Relaxed structures from a DFT study of Au on Si's site at the Frank partial of interstitial type in Si (Fd-3m)

They can include metastable forms and reference structures, such as a clean host or a free molecule. Learned potentials proposed many of the starting structures, and made any amorphous part.

The defect in the dipole's cell (AuSi623, charge -1), relaxed in r2SCAN:
624
Lattice="20.0514 -20.3168 -0.0005 20.2121 20.3168 -0.0013 0 0 15.3992" pbc="T T T"
Si 25.355 -12.397 0.018
Si 18.651 -9.759 0.018
Si 14.119 -9.16 0.006
Si 20.9 -9.01 0.036
Si 14.139 -6.769 0.042
Si 25.573 6.787 0.031
Si 18.8 9.019 0.035
Si 25.584 9.18 -0.003
Si 21.048 9.77 0.013
Si 14.332 12.399 0.02
Si 25.372 -10.055 0.052
Si 27.656 -9.528 0.093
Si 27.654 -7.149 0.103
Si 20.931 -6.658 0.071
Si 29.912 -6.555 0.106
Si 23.212 -5.971 0.087
Si 16.374 -5.897 0.064
Si 29.949 -4.159 0.129
Si 23.269 -3.593 0.119
Si 16.391 -3.517 0.112
Si 25.563 -2.897 0.135
Si 11.802 -2.811 0.119
Si 18.671 -2.738 0.118
Si 21.051 2.748 0.113
Si 27.93 2.831 0.093
Si 23.331 3.526 0.098
Si 16.457 3.602 0.131
Si 23.339 5.909 0.054
Si 16.499 5.978 0.092
Si 9.778 6.559 0.126
Si 18.778 6.668 0.07
Si 12.042 7.141 0.111
Si 12.038 9.523 0.092
Si 14.322 10.056 0.053
Si 25.643 -0.477 0.216
Si 18.727 -0.366 0.179
Si 21.007 0.375 0.172
Si 14.17 2.893 0.161
Si 9.758 4.163 0.173
Si 27.951 0.331 0.309
Si 14.18 0.472 0.274
Si 11.917 -0.295 0.425
Si 8.295 -1.337 1.477
Si 31.528 1.408 1.51
Si 6.007 -1.135 1.604
Si 33.754 -1.13 1.722
Si 5.948 1.126 1.66
Si 33.772 1.138 1.694
Si 3.838 1.954 1.747
Si 37.792 1.978 1.743
Si 22.074 18.351 1.741
Si 19.729 -19.147 1.761
Si 17.553 -15.996 1.847
Si 6.384 -4.764 1.843
Si 8.503 -3.632 1.841
Si 35.857 -1.953 1.783
Si 22.125 16.009 1.839
Si 19.924 19.157 1.765
Si 24.115 -16.064 1.874
Si 19.749 -15.206 1.862
Si 26.442 -13.255 1.942
Si 13.096 -13.187 1.876
Si 19.753 -12.874 1.901
Si 15.274 -12.218 1.895
Si 21.988 -12.146 1.92
Si 15.281 -9.864 1.928
Si 10.812 -9.568 1.893
Si 17.508 -9.012 1.947
Si 10.858 -7.19 1.889
Si 33.335 -4.756 1.915
Si 35.627 -4.252 1.882
Si 31.228 3.679 1.858
Si 6.36 4.737 1.9
Si 33.321 4.811 1.855
Si 28.847 7.222 1.883
Si 22.198 9.03 1.941
Si 28.89 9.599 1.889
Si 24.426 9.89 1.919
Si 17.702 12.155 1.919
Si 24.431 12.247 1.886
Si 19.937 12.884 1.898
Si 26.613 13.227 1.866
Si 19.932 15.215 1.859
Si 28.741 -10.444 2.022
Si 22.014 -9.81 1.958
Si 24.29 -9.182 1.978
Si 30.999 -7.491 2.019
Si 24.318 -6.817 2.009
Si 17.528 -6.651 1.984
Si 26.599 -6.199 2.03
Si 12.981 -6.029 1.97
Si 19.791 -5.878 1.999
Si 12.972 -3.593 2.033
Si 19.83 -3.514 2.036
Si 22.122 -2.786 2.045
Si 15.234 -2.736 2.044
Si 24.496 2.746 2.024
Si 19.894 3.527 2.034
Si 26.752 3.611 2.006
Si 19.922 5.892 1.997
Si 26.732 6.049 1.959
Si 13.11 6.205 2.039
Si 22.185 6.667 1.975
Si 15.391 6.825 2.014
Si 8.695 7.494 2.036
Si 15.41 9.188 1.98
Si 17.685 9.819 1.957
Si 10.955 10.445 2.019
Si 13.256 13.243 1.956
Si 26.655 -3.79 2.057
Si 28.934 -3.13 2.091
Si 22.178 -0.41 2.086
Si 24.465 0.345 2.112
Si 17.582 0.42 2.11
Si 17.604 2.797 2.057
Si 10.793 3.155 2.133
Si 13.073 3.798 2.076
Si 15.313 -0.341 2.169
Si 28.89 -0.684 2.374
Si 10.875 0.717 2.426
Si 8.821 -0.067 3.34
Si 30.917 0.116 3.331
Si 5.025 -1.923 3.551
Si 32.557 -1.571 3.646
Si 7.144 1.595 3.583
Si 34.712 1.947 3.624
Si 20.748 -18.345 3.692
Si 2.868 -1.159 3.659
Si 36.853 -1.144 3.702
Si 2.835 1.155 3.672
Si 36.851 1.17 3.693
Si 18.934 18.351 3.708
Si 20.827 -16.002 3.784
Si 23.044 -15.265 3.802
Si 16.472 -15.223 3.782
Si 23.079 -12.951 3.842
Si 16.437 -12.901 3.816
Si 18.648 -12.096 3.831
Si 11.958 -10.227 3.82
Si 9.708 -6.537 3.804
Si 5.178 -4.212 3.758
Si 9.727 -4.147 3.789
Si 32.257 -3.863 3.824
Si 7.443 3.879 3.821
Si 29.977 4.183 3.783
Si 34.52 4.238 3.77
Si 29.988 6.568 3.802
Si 32.126 7.727 3.8
Si 25.583 9.182 3.847
Si 27.742 10.256 3.814
Si 21.049 12.112 3.826
Si 27.784 12.619 3.795
Si 23.262 12.922 3.807
Si 16.616 12.955 3.847
Si 23.223 15.243 3.769
Si 16.645 15.268 3.808
Si 18.861 16.009 3.785
Si 25.358 -12.394 3.867
Si 25.376 -10.05 3.901
Si 18.655 -9.756 3.868
Si 27.661 -9.52 3.942
Si 14.12 -9.161 3.855
Si 20.903 -9.008 3.886
Si 14.139 -6.77 3.892
Si 20.931 -6.657 3.921
Si 23.21 -5.969 3.936
Si 16.374 -5.897 3.913
Si 27.911 2.834 3.947
Si 23.331 3.526 3.942
Si 23.337 5.909 3.902
Si 16.499 5.978 3.941
Si 18.778 6.668 3.919
Si 25.57 6.789 3.879
Si 18.8 9.02 3.884
Si 12.039 9.523 3.941
Si 21.048 9.77 3.863
Si 14.325 10.047 3.909
Si 14.339 12.387 3.877
Si 27.661 -7.138 3.952
Si 29.923 -6.551 3.959
Si 29.944 -4.152 3.992
Si 23.261 -3.592 3.969
Si 16.391 -3.517 3.96
Si 25.549 -2.884 3.987
Si 11.802 -2.812 3.968
Si 18.672 -2.738 3.964
Si 18.733 -0.366 4.021
Si 21.017 0.375 4.007
Si 21.051 2.748 3.959
Si 14.17 2.892 4.009
Si 16.457 3.602 3.979
Si 9.757 4.161 4.024
Si 9.778 6.558 3.976
Si 12.042 7.141 3.961
Si 25.55 -0.46 4.09
Si 14.179 0.471 4.121
Si 27.809 0.312 4.215
Si 11.917 -0.296 4.273
Si 8.29 -1.337 5.327
Si 31.406 1.361 5.324
Si 6.001 -1.135 5.457
Si 5.94 1.126 5.514
Si 33.691 1.156 5.501
Si 19.763 -19.148 5.631
Si 35.847 -1.943 5.625
Si 33.74 -1.106 5.58
Si 3.827 1.953 5.605
Si 37.837 1.982 5.625
Si 22.085 18.349 5.601
Si 19.939 19.157 5.63
Si 24.113 -16.065 5.725
Si 17.564 -15.993 5.703
Si 19.757 -15.203 5.716
Si 13.083 -13.203 5.722
Si 15.266 -12.229 5.744
Si 10.811 -9.569 5.743
Si 10.858 -7.191 5.738
Si 6.382 -4.762 5.692
Si 33.331 -4.73 5.75
Si 35.626 -4.245 5.729
Si 8.502 -3.632 5.691
Si 31.195 3.658 5.686
Si 6.359 4.737 5.749
Si 33.312 4.788 5.7
Si 28.841 7.224 5.733
Si 28.887 9.601 5.739
Si 24.429 12.249 5.736
Si 26.611 13.23 5.715
Si 19.935 15.214 5.714
Si 22.129 16.007 5.692
Si 26.442 -13.254 5.792
Si 19.757 -12.871 5.753
Si 21.991 -12.144 5.771
Si 15.276 -9.872 5.777
Si 22.014 -9.809 5.808
Si 24.289 -9.182 5.828
Si 17.505 -9.017 5.796
Si 17.524 -6.655 5.834
Si 12.981 -6.03 5.82
Si 19.787 -5.882 5.849
Si 19.921 5.891 5.846
Si 26.724 6.051 5.808
Si 22.184 6.667 5.824
Si 22.197 9.03 5.79
Si 15.413 9.184 5.834
Si 17.687 9.816 5.809
Si 24.424 9.892 5.769
Si 17.706 12.152 5.774
Si 19.94 12.882 5.751
Si 13.254 13.26 5.795
Si 28.742 -10.443 5.871
Si 31.002 -7.492 5.871
Si 24.314 -6.819 5.858
Si 26.594 -6.2 5.879
Si 26.634 -3.792 5.907
Si 12.972 -3.593 5.882
Si 19.823 -3.518 5.886
Si 22.112 -2.788 5.896
Si 15.234 -2.736 5.893
Si 22.138 -0.411 5.948
Si 24.479 2.748 5.878
Si 17.603 2.796 5.905
Si 19.892 3.527 5.881
Si 26.738 3.612 5.86
Si 13.074 3.797 5.925
Si 13.111 6.204 5.888
Si 15.392 6.821 5.866
Si 8.695 7.494 5.885
Si 10.957 10.444 5.868
Si 28.911 -3.146 5.951
Si 15.314 -0.341 6.016
Si 24.404 0.35 5.985
Si 17.584 0.42 5.955
Si 10.794 3.154 5.982
Si 28.828 -0.703 6.222
Si 10.878 0.716 6.274
Si 8.825 -0.068 7.187
Si 30.863 0.087 7.172
Si 5.026 -1.924 7.409
Si 7.15 1.595 7.429
Si 32.528 -1.577 7.49
Si 2.868 -1.159 7.521
Si 2.834 1.154 7.539
Si 36.805 1.172 7.526
Si 34.654 1.945 7.45
Si 20.746 -18.346 7.571
Si 20.828 -16.003 7.639
Si 16.466 -15.227 7.632
Si 5.179 -4.214 7.611
Si 9.728 -4.146 7.638
Si 36.83 -1.142 7.555
Si 29.968 4.175 7.628
Si 34.509 4.236 7.62
Si 29.987 6.565 7.646
Si 32.124 7.723 7.65
Si 27.782 12.623 7.643
Si 23.223 15.243 7.623
Si 18.856 16.012 7.635
Si 18.917 18.355 7.559
Si 23.045 -15.266 7.654
Si 23.078 -12.952 7.694
Si 16.431 -12.906 7.666
Si 25.357 -12.395 7.718
Si 18.644 -12.1 7.681
Si 11.957 -10.23 7.669
Si 18.651 -9.759 7.718
Si 14.118 -9.164 7.705
Si 20.899 -9.011 7.735
Si 14.137 -6.772 7.741
Si 9.708 -6.536 7.652
Si 32.25 -3.871 7.671
Si 7.444 3.88 7.67
Si 25.565 6.791 7.729
Si 18.801 9.018 7.736
Si 25.58 9.184 7.696
Si 21.049 9.769 7.714
Si 27.738 10.261 7.661
Si 21.05 12.11 7.679
Si 14.335 12.399 7.722
Si 23.262 12.921 7.66
Si 16.614 12.959 7.695
Si 16.64 15.274 7.658
Si 25.374 -10.052 7.751
Si 27.659 -9.523 7.792
Si 27.656 -7.141 7.801
Si 20.926 -6.66 7.77
Si 29.92 -6.559 7.809
Si 23.205 -5.973 7.786
Si 16.372 -5.899 7.763
Si 29.937 -4.161 7.844
Si 23.25 -3.597 7.82
Si 16.388 -3.519 7.811
Si 25.535 -2.888 7.839
Si 11.803 -2.811 7.818
Si 18.667 -2.74 7.815
Si 21.042 2.748 7.811
Si 27.899 2.829 7.796
Si 23.32 3.53 7.796
Si 16.459 3.599 7.83
Si 23.332 5.911 7.753
Si 16.5 5.975 7.792
Si 9.779 6.558 7.825
Si 18.779 6.666 7.77
Si 12.044 7.139 7.809
Si 12.04 9.52 7.789
Si 14.324 10.055 7.754
Si 25.522 -0.464 7.938
Si 18.716 -0.367 7.875
Si 20.989 0.375 7.865
Si 14.171 2.892 7.859
Si 9.758 4.162 7.872
Si 14.183 0.471 7.971
Si 11.92 -0.296 8.123
Si 27.78 0.305 8.065
Si 31.379 1.367 9.148
Si 8.3 -1.337 9.176
Si 6.012 -1.135 9.306
Si 33.661 1.158 9.349
Si 33.699 -1.103 9.441
Si 5.956 1.126 9.364
Si 19.707 -19.148 9.487
Si 6.385 -4.764 9.544
Si 8.505 -3.633 9.541
Si 35.813 -1.938 9.479
Si 3.847 1.954 9.454
Si 37.761 1.973 9.487
Si 31.184 3.661 9.532
Si 22.124 16.009 9.543
Si 22.064 18.351 9.455
Si 19.91 19.157 9.489
Si 24.117 -16.063 9.576
Si 17.551 -15.999 9.555
Si 19.747 -15.209 9.566
Si 26.443 -13.255 9.642
Si 13.08 -13.206 9.575
Si 19.75 -12.877 9.603
Si 15.262 -12.232 9.594
Si 21.985 -12.149 9.621
Si 15.274 -9.874 9.628
Si 10.81 -9.568 9.591
Si 17.502 -9.019 9.646
Si 10.857 -7.191 9.587
Si 33.324 -4.729 9.603
Si 35.618 -4.242 9.579
Si 6.361 4.737 9.599
Si 33.305 4.784 9.553
Si 28.836 7.228 9.575
Si 22.198 9.029 9.642
Si 28.885 9.604 9.583
Si 24.425 9.89 9.62
Si 17.702 12.156 9.624
Si 24.431 12.248 9.587
Si 19.937 12.884 9.601
Si 26.614 13.227 9.567
Si 13.25 13.26 9.645
Si 19.93 15.216 9.565
Si 28.742 -10.445 9.72
Si 22.01 -9.814 9.657
Si 24.285 -9.187 9.678
Si 31.001 -7.504 9.718
Si 24.309 -6.824 9.708
Si 17.521 -6.658 9.684
Si 26.589 -6.208 9.729
Si 12.98 -6.03 9.67
Si 19.784 -5.884 9.699
Si 12.972 -3.593 9.733
Si 19.818 -3.521 9.737
Si 22.105 -2.792 9.748
Si 15.234 -2.736 9.744
Si 24.471 2.746 9.727
Si 19.892 3.526 9.736
Si 26.729 3.612 9.711
Si 19.922 5.89 9.698
Si 26.72 6.051 9.655
Si 13.111 6.205 9.738
Si 22.184 6.666 9.678
Si 15.392 6.823 9.713
Si 8.695 7.493 9.735
Si 15.411 9.186 9.68
Si 17.686 9.819 9.658
Si 10.957 10.436 9.715
Si 26.626 -3.8 9.753
Si 28.902 -3.154 9.795
Si 22.124 -0.414 9.796
Si 24.383 0.347 9.832
Si 17.582 0.419 9.813
Si 17.603 2.796 9.758
Si 10.794 3.154 9.832
Si 13.074 3.797 9.775
Si 15.313 -0.341 9.87
Si 28.812 -0.707 10.046
Si 10.881 0.717 10.124
Si 8.829 -0.069 11.039
Si 30.824 0.12 11.007
Si 5.031 -1.925 11.252
Si 7.156 1.595 11.282
Si 20.751 -18.346 11.398
Si 32.479 -1.564 11.362
Si 2.875 -1.159 11.361
Si 36.778 -1.145 11.424
Si 2.838 1.153 11.373
Si 36.721 1.169 11.401
Si 34.537 1.909 11.362
Si 18.878 18.358 11.417
Si 20.826 -16.004 11.486
Si 23.043 -15.267 11.503
Si 16.45 -15.24 11.482
Si 23.076 -12.954 11.542
Si 16.421 -12.915 11.517
Si 18.635 -12.106 11.531
Si 11.956 -10.227 11.518
Si 9.709 -6.538 11.503
Si 5.18 -4.214 11.459
Si 9.729 -4.148 11.489
Si 32.237 -3.868 11.521
Si 7.446 3.88 11.521
Si 29.95 4.194 11.467
Si 34.491 4.214 11.477
Si 29.98 6.576 11.488
Si 32.12 7.727 11.499
Si 25.583 9.181 11.547
Si 27.744 10.253 11.515
Si 21.05 12.111 11.528
Si 27.786 12.617 11.495
Si 23.262 12.921 11.508
Si 16.609 12.963 11.546
Si 23.223 15.243 11.471
Si 16.633 15.28 11.511
Si 18.848 16.013 11.485
Si 25.355 -12.398 11.567
Si 25.371 -10.056 11.6
Si 18.647 -9.764 11.568
Si 27.656 -9.529 11.641
Si 14.118 -9.162 11.555
Si 20.895 -9.016 11.585
Si 14.137 -6.77 11.591
Si 20.923 -6.665 11.62
Si 23.201 -5.98 11.636
Si 16.373 -5.898 11.614
Si 27.893 2.828 11.64
Si 23.337 5.909 11.606
Si 16.499 5.978 11.642
Si 18.779 6.667 11.62
Si 25.57 6.789 11.582
Si 18.8 9.019 11.585
Si 12.039 9.521 11.641
Si 21.048 9.77 11.564
Si 14.323 10.052 11.602
Si 14.332 12.395 11.57
Si 27.653 -7.15 11.65
Si 29.918 -6.579 11.651
Si 29.931 -4.192 11.677
Si 23.247 -3.604 11.669
Si 16.389 -3.518 11.662
Si 25.531 -2.903 11.689
Si 11.803 -2.812 11.668
Si 18.669 -2.739 11.668
Si 18.725 -0.367 11.731
Si 21.005 0.375 11.727
Si 21.048 2.748 11.665
Si 14.17 2.893 11.71
Si 23.327 3.527 11.653
Si 16.458 3.602 11.68
Si 9.759 4.162 11.723
Si 9.779 6.559 11.675
Si 12.043 7.14 11.66
Si 25.5 -0.483 11.771
Si 14.181 0.472 11.823
Si 27.738 0.295 11.874
Si 11.919 -0.295 11.974
Si 8.298 -1.338 13.026
Si 31.149 1.364 13.048
Si 6.01 -1.136 13.154
Si 5.95 1.125 13.21
Si 19.733 -19.149 13.313
Si 35.731 -1.919 13.347
Si 33.47 1.128 13.261
Si 3.839 1.953 13.298
Si 37.795 1.973 13.301
Si 22.077 18.349 13.292
Si 19.928 19.156 13.318
Si 24.115 -16.064 13.424
Si 17.552 -16.001 13.4
Si 19.746 -15.208 13.414
Si 13.077 -13.2 13.425
Si 15.26 -12.228 13.444
Si 10.812 -9.569 13.443
Si 10.859 -7.191 13.438
Si 6.385 -4.765 13.392
Si 33.321 -4.738 13.449
Si 35.608 -4.233 13.43
Si 8.504 -3.633 13.391
Si 33.579 -1.133 13.369
Si 31.165 3.676 13.364
Si 6.36 4.737 13.449
Si 33.293 4.793 13.398
Si 28.85 7.218 13.437
Si 28.892 9.595 13.439
Si 24.431 12.247 13.436
Si 19.936 12.884 13.449
Si 26.614 13.226 13.416
Si 19.93 15.216 13.411
Si 22.125 16.007 13.39
Si 26.441 -13.255 13.491
Si 19.75 -12.877 13.451
Si 21.984 -12.15 13.47
Si 15.275 -9.871 13.477
Si 22.008 -9.816 13.507
Si 24.283 -9.192 13.527
Si 17.503 -9.017 13.496
Si 17.524 -6.655 13.534
Si 12.981 -6.029 13.52
Si 19.788 -5.882 13.55
Si 19.922 5.891 13.548
Si 26.732 6.049 13.507
Si 22.185 6.667 13.527
Si 22.198 9.03 13.491
Si 15.41 9.188 13.53
Si 17.685 9.818 13.507
Si 24.426 9.89 13.47
Si 17.702 12.154 13.47
Si 13.246 13.255 13.49
Si 28.74 -10.446 13.571
Si 30.995 -7.499 13.573
Si 24.307 -6.831 13.557
Si 26.585 -6.22 13.579
Si 26.632 -3.82 13.6
Si 12.972 -3.593 13.583
Si 19.825 -3.518 13.588
Si 28.907 -3.177 13.608
Si 22.116 -2.789 13.601
Si 15.234 -2.736 13.594
Si 24.491 2.743 13.581
Si 17.604 2.797 13.608
Si 19.893 3.527 13.586
Si 26.748 3.611 13.567
Si 13.073 3.798 13.626
Si 13.11 6.205 13.589
Si 15.391 6.825 13.564
Si 8.694 7.493 13.585
Si 10.955 10.44 13.568
Si 28.868 -0.749 13.732
Si 22.157 -0.412 13.658
Si 15.313 -0.341 13.72
Si 24.434 0.342 13.7
Si 17.582 0.42 13.663
Si 10.794 3.155 13.682
Si 10.878 0.717 13.975
Si 8.826 -0.068 14.888
Au 30.682 0.113 15.039
Si 5.028 -1.925 15.101
Si 7.151 1.595 15.13
Si 34.608 1.933 15.127
Si 20.748 -18.346 15.242
Si 2.872 -1.159 15.207
Si 36.815 -1.145 15.238
Si 2.836 1.154 15.222
Si 36.772 1.171 15.204
Si 18.905 18.357 15.242
Si 20.826 -16.004 15.333
Si 16.453 -15.232 15.327
Si 5.179 -4.214 15.308
Si 9.728 -4.148 15.339
Si 32.391 -1.611 15.321
Si 29.994 4.174 15.347
Si 34.494 4.227 15.315
Si 27.785 12.617 15.345
Si 23.223 15.243 15.319
Si 18.851 16.013 15.331
Si 23.043 -15.267 15.352
Si 23.076 -12.954 15.392
Si 16.428 -12.908 15.363
Si 18.641 -12.101 15.379
Si 11.958 -10.226 15.37
Si 9.709 -6.537 15.353
Si 32.27 -3.907 15.392
Si 7.444 3.88 15.37
Si 29.999 6.56 15.354
Si 32.125 7.729 15.354
Si 27.743 10.254 15.364
Si 21.05 12.111 15.376
Si 23.262 12.921 15.358
Si 16.61 12.96 15.391
Si 16.635 15.275 15.351
